Relaxed structures from a DFT study of Ni(acac)2 adsorbed on Si-terminated NiSi2(111)

They can include metastable forms and reference structures, such as a clean host or a free molecule. Learned potentials proposed many of the starting structures, and made any amorphous part.

A slab (C10H14Ni49O4Si96, net moment 1 μB), relaxed in rev-vdW-DF2 with the first 72 atoms held:
173
Lattice="13.3188 0 0 -6.6594 11.5344 0 0 0 30" pbc="T T F"
Si 2.22 0 6
Si 8.879 0 6
Si -1.11 1.922 6
Si 5.549 1.922 6
Si 2.22 3.845 6
Si 8.879 3.845 6
Si -1.11 5.767 6
Si 5.55 5.767 6
Si -4.44 7.69 6
Si 2.22 7.69 6
Si -1.11 9.612 6
Si 5.55 9.612 6
Ni 4.44 0 6.785
Ni 11.099 0 6.785
Ni 1.11 1.922 6.785
Ni 7.769 1.922 6.785
Ni -2.22 3.845 6.785
Ni 4.44 3.845 6.785
Ni 1.11 5.767 6.785
Ni 7.769 5.767 6.785
Ni -2.22 7.69 6.785
Ni 4.44 7.69 6.785
Ni -5.549 9.612 6.785
Ni 1.11 9.612 6.785
Si 0 0 7.57
Si 6.659 0 7.57
Si 3.33 1.922 7.57
Si 9.989 1.922 7.57
Si 0 3.845 7.57
Si 6.659 3.845 7.57
Si -3.33 5.767 7.57
Si 3.33 5.767 7.57
Si 0 7.69 7.57
Si 6.659 7.69 7.57
Si -3.33 9.612 7.57
Si 3.33 9.612 7.57
Si 4.44 0 9.139
Si 11.099 0 9.139
Si 1.11 1.922 9.139
Si 7.769 1.922 9.139
Si -2.22 3.845 9.139
Si 4.44 3.845 9.139
Si 1.11 5.767 9.139
Si 7.769 5.767 9.139
Si -2.22 7.69 9.139
Si 4.44 7.69 9.139
Si -5.549 9.612 9.139
Si 1.11 9.612 9.139
Ni 0 0 9.924
Ni 6.659 0 9.924
Ni 3.33 1.922 9.924
Ni 9.989 1.922 9.924
Ni 0 3.845 9.924
Ni 6.659 3.845 9.924
Ni -3.33 5.767 9.924
Ni 3.33 5.767 9.924
Ni 0 7.69 9.924
Ni 6.659 7.69 9.924
Ni -3.33 9.612 9.924
Ni 3.33 9.612 9.924
Si 2.22 0 10.709
Si 8.879 0 10.709
Si -1.11 1.922 10.709
Si 5.549 1.922 10.709
Si 2.22 3.845 10.709
Si 8.879 3.845 10.709
Si -1.11 5.767 10.709
Si 5.55 5.767 10.709
Si -4.44 7.69 10.709
Si 2.22 7.69 10.709
Si -1.11 9.612 10.709
Si 5.55 9.612 10.709
Si 0.002 0.014 12.271
Si 6.671 0.005 12.284
Si 3.321 1.933 12.28
Si 10.016 1.94 12.29
Si -0.008 3.861 12.273
Si 6.677 3.863 12.284
Si -3.326 5.786 12.282
Si 3.336 5.783 12.279
Si 0.006 7.697 12.276
Si 6.673 7.707 12.279
Si -3.332 9.611 12.29
Si 3.343 9.62 12.278
Ni 2.206 0.007 13.035
Ni 5.552 1.927 13.043
Ni 2.196 3.862 13.035
Ni -1.103 9.609 13.047
Ni 8.9 0.007 13.05
Ni -1.075 1.936 13.098
Ni 8.896 3.863 13.058
Ni -1.111 5.784 13.072
Ni 5.567 5.789 13.051
Ni 2.225 7.698 13.065
Ni 8.873 7.688 13.104
Ni 5.561 9.625 13.064
Si 7.777 1.931 13.809
Si 4.427 3.856 13.76
Si 1.108 9.621 13.846
Si -2.234 11.526 13.83
Si 11.115 0.009 13.861
Si 1.149 1.922 13.922
Si -2.213 3.853 13.875
Si 1.103 5.771 13.86
Si 7.767 5.755 13.918
Si -2.225 7.698 13.878
Si 4.45 7.699 13.854
Si -5.542 9.627 13.868
Si 8.928 0.022 15.44
Si 5.548 1.968 15.42
Si 2.199 3.875 15.429
Si 2.225 7.709 15.445
Si -1.11 9.6 15.446
Si 5.568 9.634 15.447
Si -4.425 11.529 15.439
Si -1.042 1.944 15.492
Si 8.915 3.849 15.463
Si -1.117 5.802 15.461
Si 5.566 5.793 15.453
Si 8.861 7.665 15.513
Ni 4.396 3.907 15.993
Ni 4.455 0.009 16.085
Ni 7.784 1.938 16.079
Ni 1.126 9.64 16.139
Ni 11.141 0.03 16.173
Ni -2.171 3.858 16.184
Ni 1.089 5.805 16.168
Ni -2.239 7.711 16.194
Ni 4.449 7.726 16.158
Ni -5.542 9.614 16.167
Ni 1.228 1.939 16.265
Ni 7.745 5.7 16.257
Si 6.664 0.041 16.828
Si 0.052 0.02 16.905
Si 9.965 1.937 16.913
Si 0.05 3.852 16.919
Si 3.327 5.774 16.851
Si 9.985 5.758 16.931
Si -0.007 7.739 16.921
Si 6.656 7.678 16.922
Si 3.334 9.639 16.891
Si 6.509 3.724 17.034
Si 3.601 1.972 17.122
Si -3.33 9.625 17.101
O 6.399 0.167 18.512
Ni -2.378 11.416 18.544
O 4.491 2.245 18.583
C 5.676 3.069 18.825
H 4.495 4.869 19.121
C -3.902 9.028 19.141
H -4.493 8.103 19.15
C 7.074 0.999 19.399
O -4.12 11.365 19.444
C 6.738 2.294 19.528
H 6.698 9.431 19.524
H 2.235 11.412 19.454
H -2.269 6.813 19.586
C -4.635 10.222 19.564
C 5.247 4.27 19.656
C -2.58 8.912 19.765
O -1.794 9.888 19.775
H 6.111 4.915 19.88
C 8.143 0.286 20.153
H 7.334 2.874 20.238
C 7.319 10.083 20.161
H 6.844 11.065 20.267
C -2.164 7.599 20.354
H 4.802 3.924 20.604
H -1.122 7.647 20.692
H 1.055 10.965 20.7
H 8.646 0.957 20.86
H 7.39 9.596 21.148
H -2.822 7.321 21.192

A slab (C10H14Ni49O4Si96, net moment 1 μB), relaxed in rev-vdW-DF2 with the first 72 atoms held:
173
Lattice="13.3188 0 0 -6.6594 11.5344 0 0 0 30" pbc="T T F"
Si 2.22 0 6
Si 8.879 0 6
Si -1.11 1.922 6
Si 5.549 1.922 6
Si 2.22 3.845 6
Si 8.879 3.845 6
Si -1.11 5.767 6
Si 5.55 5.767 6
Si -4.44 7.69 6
Si 2.22 7.69 6
Si -1.11 9.612 6
Si 5.55 9.612 6
Ni 4.44 0 6.785
Ni 11.099 0 6.785
Ni 1.11 1.922 6.785
Ni 7.769 1.922 6.785
Ni -2.22 3.845 6.785
Ni 4.44 3.845 6.785
Ni 1.11 5.767 6.785
Ni 7.769 5.767 6.785
Ni -2.22 7.69 6.785
Ni 4.44 7.69 6.785
Ni -5.549 9.612 6.785
Ni 1.11 9.612 6.785
Si 0 0 7.57
Si 6.659 0 7.57
Si 3.33 1.922 7.57
Si 9.989 1.922 7.57
Si 0 3.845 7.57
Si 6.659 3.845 7.57
Si -3.33 5.767 7.57
Si 3.33 5.767 7.57
Si 0 7.69 7.57
Si 6.659 7.69 7.57
Si -3.33 9.612 7.57
Si 3.33 9.612 7.57
Si 4.44 0 9.139
Si 11.099 0 9.139
Si 1.11 1.922 9.139
Si 7.769 1.922 9.139
Si -2.22 3.845 9.139
Si 4.44 3.845 9.139
Si 1.11 5.767 9.139
Si 7.769 5.767 9.139
Si -2.22 7.69 9.139
Si 4.44 7.69 9.139
Si -5.549 9.612 9.139
Si 1.11 9.612 9.139
Ni 0 0 9.924
Ni 6.659 0 9.924
Ni 3.33 1.922 9.924
Ni 9.989 1.922 9.924
Ni 0 3.845 9.924
Ni 6.659 3.845 9.924
Ni -3.33 5.767 9.924
Ni 3.33 5.767 9.924
Ni 0 7.69 9.924
Ni 6.659 7.69 9.924
Ni -3.33 9.612 9.924
Ni 3.33 9.612 9.924
Si 2.22 0 10.709
Si 8.879 0 10.709
Si -1.11 1.922 10.709
Si 5.549 1.922 10.709
Si 2.22 3.845 10.709
Si 8.879 3.845 10.709
Si -1.11 5.767 10.709
Si 5.55 5.767 10.709
Si -4.44 7.69 10.709
Si 2.22 7.69 10.709
Si -1.11 9.612 10.709
Si 5.55 9.612 10.709
Si 0.006 0.013 12.277
Si 6.663 0.017 12.278
Si 3.331 1.925 12.28
Si 9.996 1.93 12.275
Si 0.007 3.852 12.275
Si 6.659 3.861 12.284
Si -3.316 5.775 12.277
Si 3.331 5.769 12.277
Si 0.006 7.701 12.277
Si 6.667 7.704 12.28
Si -3.326 9.624 12.273
Si 3.336 9.622 12.279
Ni 8.884 0.01 13.068
Ni -1.107 1.932 13.069
Ni 5.548 1.936 13.074
Ni 2.22 3.839 13.066
Ni 8.889 3.85 13.059
Ni -1.095 5.775 13.07
Ni 5.542 5.791 13.078
Ni -4.427 7.699 13.057
Ni 2.226 7.692 13.054
Ni -1.109 9.629 13.057
Ni 5.558 9.627 13.051
Ni -4.441 11.531 13.081
Si 7.77 5.773 13.821
Si -2.212 7.696 13.846
Si 1.112 9.612 13.827
Si 4.437 0.009 13.857
Si 11.102 0.004 13.851
Si 1.111 1.922 13.865
Si 7.77 1.928 13.853
Si -2.213 3.85 13.853
Si 4.436 3.858 13.865
Si 1.126 5.768 13.86
Si 4.437 7.718 13.877
Si 7.765 9.603 13.874
Si 8.895 3.839 15.436
Si -1.085 5.772 15.448
Si -4.409 7.687 15.441
Si 2.221 7.686 15.435
Si -1.115 9.632 15.432
Si 5.56 9.654 15.44
Si 8.877 0.009 15.458
Si -1.104 1.925 15.45
Si 5.549 1.946 15.458
Si 2.223 3.831 15.454
Si 5.537 5.793 15.459
Si -4.448 11.521 15.463
Ni 7.78 5.762 16.1
Ni 1.101 9.606 16.113
Ni 4.433 0.019 16.165
Ni 11.098 0.01 16.155
Ni 1.108 1.907 16.177
Ni 7.773 1.93 16.165
Ni -2.2 3.853 16.163
Ni 4.435 3.879 16.181
Ni 1.149 5.76 16.175
Ni -2.202 7.698 16.155
Ni 4.437 7.774 16.177
Ni 7.766 9.577 16.194
Si 6.659 0.002 16.892
Si 3.331 1.949 16.908
Si 9.996 1.934 16.905
Si 0.022 3.853 16.906
Si 6.668 3.865 16.905
Si -3.325 5.767 16.877
Si 0.018 7.687 16.872
Si 6.652 7.654 16.91
Si -3.321 9.617 16.9
Si 6.654 11.513 16.921
Si 3.373 5.831 16.971
Si 3.292 9.653 16.967
O 6.36 7.112 18.566
Ni 4.177 7.208 18.651
H 9.06 7.285 18.934
C 2.918 10.004 18.975
H 2.425 10.987 19.012
H 0.167 9.944 19.343
O 2.401 7.714 19.401
C 2.041 8.91 19.444
H 11.311 0.556 19.454
H 8.235 8.701 19.608
C 4.242 9.995 19.633
C 7.085 6.916 19.671
C 8.392 7.62 19.749
O 4.906 8.946 19.706
O 4.324 5.788 20.036
C 0.706 9.263 20.024
H 0.114 8.358 20.202
C 4.761 11.283 20.198
H 5.814 11.178 20.487
C 5.333 5.443 20.702
C 6.62 6.082 20.654
H 8.889 7.438 20.709
H 0.855 9.807 20.972
H 10.819 0.035 21.077
H 5.446 3.354 21.082
H 7.303 5.876 21.478
C 5.165 4.269 21.631
H 4.115 4.174 21.932
H 5.814 4.342 22.514

A slab (C10H14Ni49O4Si96), relaxed in rev-vdW-DF2 with the first 72 atoms held:
173
Lattice="13.3188 0 0 -6.6594 11.5344 0 0 0 30" pbc="T T F"
Si 2.22 0 6
Si 8.879 0 6
Si -1.11 1.922 6
Si 5.549 1.922 6
Si 2.22 3.845 6
Si 8.879 3.845 6
Si -1.11 5.767 6
Si 5.55 5.767 6
Si -4.44 7.69 6
Si 2.22 7.69 6
Si -1.11 9.612 6
Si 5.55 9.612 6
Ni 4.44 0 6.785
Ni 11.099 0 6.785
Ni 1.11 1.922 6.785
Ni 7.769 1.922 6.785
Ni -2.22 3.845 6.785
Ni 4.44 3.845 6.785
Ni 1.11 5.767 6.785
Ni 7.769 5.767 6.785
Ni -2.22 7.69 6.785
Ni 4.44 7.69 6.785
Ni -5.549 9.612 6.785
Ni 1.11 9.612 6.785
Si 0 0 7.57
Si 6.659 0 7.57
Si 3.33 1.922 7.57
Si 9.989 1.922 7.57
Si 0 3.845 7.57
Si 6.659 3.845 7.57
Si -3.33 5.767 7.57
Si 3.33 5.767 7.57
Si 0 7.69 7.57
Si 6.659 7.69 7.57
Si -3.33 9.612 7.57
Si 3.33 9.612 7.57
Si 4.44 0 9.139
Si 11.099 0 9.139
Si 1.11 1.922 9.139
Si 7.769 1.922 9.139
Si -2.22 3.845 9.139
Si 4.44 3.845 9.139
Si 1.11 5.767 9.139
Si 7.769 5.767 9.139
Si -2.22 7.69 9.139
Si 4.44 7.69 9.139
Si -5.549 9.612 9.139
Si 1.11 9.612 9.139
Ni 0 0 9.924
Ni 6.659 0 9.924
Ni 3.33 1.922 9.924
Ni 9.989 1.922 9.924
Ni 0 3.845 9.924
Ni 6.659 3.845 9.924
Ni -3.33 5.767 9.924
Ni 3.33 5.767 9.924
Ni 0 7.69 9.924
Ni 6.659 7.69 9.924
Ni -3.33 9.612 9.924
Ni 3.33 9.612 9.924
Si 2.22 0 10.709
Si 8.879 0 10.709
Si -1.11 1.922 10.709
Si 5.549 1.922 10.709
Si 2.22 3.845 10.709
Si 8.879 3.845 10.709
Si -1.11 5.767 10.709
Si 5.55 5.767 10.709
Si -4.44 7.69 10.709
Si 2.22 7.69 10.709
Si -1.11 9.612 10.709
Si 5.55 9.612 10.709
Si 0.009 0.019 12.276
Si 6.662 0.014 12.281
Si 3.335 1.934 12.291
Si 10 1.931 12.276
Si 0.008 3.858 12.28
Si 6.67 3.859 12.29
Si -3.318 5.78 12.28
Si 3.334 5.773 12.292
Si -0.003 7.697 12.269
Si 6.675 7.71 12.283
Si -3.332 9.617 12.283
Si 3.337 9.623 12.276
Ni 8.899 3.854 13.049
Ni 5.567 5.789 13.039
Ni 2.208 7.702 13.041
Ni -1.11 9.614 13.049
Ni 2.217 0.006 13.064
Ni 8.886 0.004 13.056
Ni -1.102 1.937 13.066
Ni 5.554 1.937 13.071
Ni 2.218 3.85 13.066
Ni -1.101 5.777 13.074
Ni -4.434 7.689 13.076
Ni 5.561 9.638 13.052
Si 4.438 0.004 13.833
Si 7.777 1.933 13.846
Si 4.445 3.87 13.842
Si 4.44 7.702 13.787
Si 11.105 0.013 13.855
Si 1.119 1.927 13.871
Si -2.213 3.851 13.864
Si 1.12 5.773 13.877
Si 7.77 5.76 13.873
Si -2.221 7.692 13.866
Si -5.546 9.61 13.869
Si 1.102 9.617 13.85
Si 8.889 0.007 15.435
Si -1.085 1.94 15.45
Si 8.911 3.846 15.44
Si 2.202 7.713 15.429
Si -1.117 9.613 15.426
Si 5.561 9.636 15.449
Si 5.542 1.955 15.495
Si 2.242 3.847 15.504
Si -1.092 5.774 15.459
Si 5.572 5.814 15.472
Si 8.873 7.677 15.488
Si -4.439 11.531 15.467
Ni 4.416 7.734 16.035
Ni 7.787 1.929 16.136
Ni 4.463 3.914 16.109
Ni -2.217 11.529 16.115
Ni 11.112 0.03 16.163
Ni 1.126 1.923 16.174
Ni -2.192 3.857 16.179
Ni 7.779 5.73 16.168
Ni 1.132 5.783 16.189
Ni -2.211 7.691 16.174
Ni 1.098 9.627 16.16
Ni 7.767 9.598 16.171
Si 6.643 0.018 16.869
Si 9.994 1.935 16.882
Si 0.035 3.853 16.927
Si 9.977 5.762 16.917
Si 0.003 7.698 16.892
Si -3.33 9.626 16.907
Si 3.34 9.614 16.87
Si -6.645 11.532 16.91
Si 3.386 1.943 16.974
Si 6.661 3.805 17.011
Si 3.365 5.849 16.967
Si 6.598 7.682 16.981
O 3.617 6.094 18.75
O 6.346 3.461 18.776
Ni 4.944 4.745 18.914
C 3.656 2.216 18.987
O 6.349 5.901 19.033
C 6.298 7.278 18.988
H 8.262 1.68 19.219
O 3.559 3.579 19.18
H 1.761 7.97 19.152
C 6.176 2.18 19.313
H 8.442 7.427 19.309
C 4.962 1.597 19.36
H 1.543 1.992 19.424
C 3.803 7.34 19.366
C 5.027 7.896 19.444
H 2.458 0.455 19.456
H 7.549 8.942 19.639
C 2.496 1.527 19.71
C 7.513 7.846 19.726
H 4.923 0.59 19.781
C 7.425 1.656 19.935
C 2.538 7.886 19.931
H 5.097 8.88 19.915
H 7.284 0.627 20.29
H 2.703 8.879 20.369
H 2.146 7.205 20.704
H 2.631 1.633 20.799
H 7.705 2.299 20.786
H 7.455 7.564 20.79

A slab (C10H14Ni49O4Si96, net moment 1.1 μB), relaxed in rev-vdW-DF2 with the first 72 atoms held:
173
Lattice="13.3188 0 0 -6.6594 11.5344 0 0 0 30" pbc="T T F"
Si 2.22 0 6
Si 8.879 0 6
Si -1.11 1.922 6
Si 5.549 1.922 6
Si 2.22 3.845 6
Si 8.879 3.845 6
Si -1.11 5.767 6
Si 5.55 5.767 6
Si -4.44 7.69 6
Si 2.22 7.69 6
Si -1.11 9.612 6
Si 5.55 9.612 6
Ni 4.44 0 6.785
Ni 11.099 0 6.785
Ni 1.11 1.922 6.785
Ni 7.769 1.922 6.785
Ni -2.22 3.845 6.785
Ni 4.44 3.845 6.785
Ni 1.11 5.767 6.785
Ni 7.769 5.767 6.785
Ni -2.22 7.69 6.785
Ni 4.44 7.69 6.785
Ni -5.549 9.612 6.785
Ni 1.11 9.612 6.785
Si 0 0 7.57
Si 6.659 0 7.57
Si 3.33 1.922 7.57
Si 9.989 1.922 7.57
Si 0 3.845 7.57
Si 6.659 3.845 7.57
Si -3.33 5.767 7.57
Si 3.33 5.767 7.57
Si 0 7.69 7.57
Si 6.659 7.69 7.57
Si -3.33 9.612 7.57
Si 3.33 9.612 7.57
Si 4.44 0 9.139
Si 11.099 0 9.139
Si 1.11 1.922 9.139
Si 7.769 1.922 9.139
Si -2.22 3.845 9.139
Si 4.44 3.845 9.139
Si 1.11 5.767 9.139
Si 7.769 5.767 9.139
Si -2.22 7.69 9.139
Si 4.44 7.69 9.139
Si -5.549 9.612 9.139
Si 1.11 9.612 9.139
Ni 0 0 9.924
Ni 6.659 0 9.924
Ni 3.33 1.922 9.924
Ni 9.989 1.922 9.924
Ni 0 3.845 9.924
Ni 6.659 3.845 9.924
Ni -3.33 5.767 9.924
Ni 3.33 5.767 9.924
Ni 0 7.69 9.924
Ni 6.659 7.69 9.924
Ni -3.33 9.612 9.924
Ni 3.33 9.612 9.924
Si 2.22 0 10.709
Si 8.879 0 10.709
Si -1.11 1.922 10.709
Si 5.549 1.922 10.709
Si 2.22 3.845 10.709
Si 8.879 3.845 10.709
Si -1.11 5.767 10.709
Si 5.55 5.767 10.709
Si -4.44 7.69 10.709
Si 2.22 7.69 10.709
Si -1.11 9.612 10.709
Si 5.55 9.612 10.709
Si 0.006 0.01 12.279
Si 6.665 0.008 12.278
Si 3.339 1.932 12.279
Si 9.994 1.933 12.274
Si 0.003 3.859 12.28
Si 6.667 3.855 12.275
Si -3.324 5.776 12.278
Si 3.337 5.78 12.272
Si 0.004 7.701 12.277
Si 6.666 7.698 12.279
Si -3.321 9.62 12.278
Si 3.333 9.621 12.277
Ni 2.228 0.007 13.059
Ni 8.885 0.009 13.067
Ni -1.109 1.932 13.06
Ni 5.56 1.931 13.071
Ni 2.228 3.86 13.058
Ni 8.883 3.851 13.066
Ni -1.109 5.782 13.078
Ni 5.554 5.773 13.067
Ni -4.432 7.695 13.066
Ni 2.223 7.696 13.068
Ni -1.104 9.618 13.07
Ni 5.552 9.62 13.061
Si 1.113 1.926 13.834
Si -5.546 9.619 13.841
Si 4.439 0.003 13.856
Si 11.107 0.005 13.851
Si 7.777 1.926 13.863
Si -2.216 3.847 13.857
Si 4.443 3.849 13.852
Si 1.111 5.773 13.856
Si 7.775 5.771 13.853
Si -2.223 7.704 13.877
Si 4.443 7.696 13.85
Si 1.112 9.617 13.855
Si 8.886 0.009 15.445
Si 5.561 1.924 15.448
Si 2.23 3.863 15.43
Si 8.888 3.853 15.445
Si 5.554 5.775 15.444
Si 2.219 7.692 15.447
Si 5.56 9.626 15.448
Si 2.219 0.008 15.458
Si -1.1 1.927 15.451
Si -1.115 5.796 15.458
Si -4.44 7.689 15.457
Si -1.095 9.62 15.463
Ni 1.12 1.935 16.125
Ni -5.546 9.617 16.13
Ni 4.442 0.004 16.161
Ni 11.108 0.012 16.155
Ni 7.785 1.931 16.18
Ni -2.211 3.855 16.167
Ni 4.448 3.852 16.164
Ni 1.107 5.777 16.169
Ni 7.772 5.768 16.162
Ni -2.231 7.725 16.196
Ni 4.442 7.694 16.157
Ni 1.125 9.617 16.163
Si 6.666 0.003 16.894
Si 3.325 1.933 16.874
Si 10.017 1.925 16.914
Si 0.019 3.838 16.867
Si 6.668 3.852 16.893
Si -3.322 5.775 16.896
Si 3.332 5.774 16.9
Si -0.005 7.705 16.925
Si 6.657 7.705 16.887
Si 3.352 9.619 16.872
Si 0.021 0.002 16.967
Si -3.365 9.653 16.984
C -3.5 9.769 19.106
H -3.937 7.051 19.225
H 2.126 11.025 19.29
Ni -6.423 11.429 19.262
H -2.565 9.255 19.371
H -1.325 11.387 19.406
O 2.171 0.39 19.462
C -3.476 11.192 19.485
O -0.18 1.764 19.621
C -4.69 9.028 19.562
O 7.481 9.517 19.585
O 5.088 10.827 19.683
H -2.319 4.158 19.79
H -0.524 4.221 19.839
C 10.753 0.054 19.927
C 11.981 2.229 19.893
C 4.478 0.227 19.989
H 4.452 1.323 19.956
C 10.798 1.464 19.958
C 8.833 7.611 20.005
H 9.875 1.989 20.207
C -1.414 3.702 20.218
H 7.87 7.127 20.203
C 2.771 10.91 20.18
H 2.922 9.839 20.36
H -3.857 7.586 20.911
H -2.041 11.435 21.035
H 2.242 11.368 21.029
H -1.453 3.829 21.312
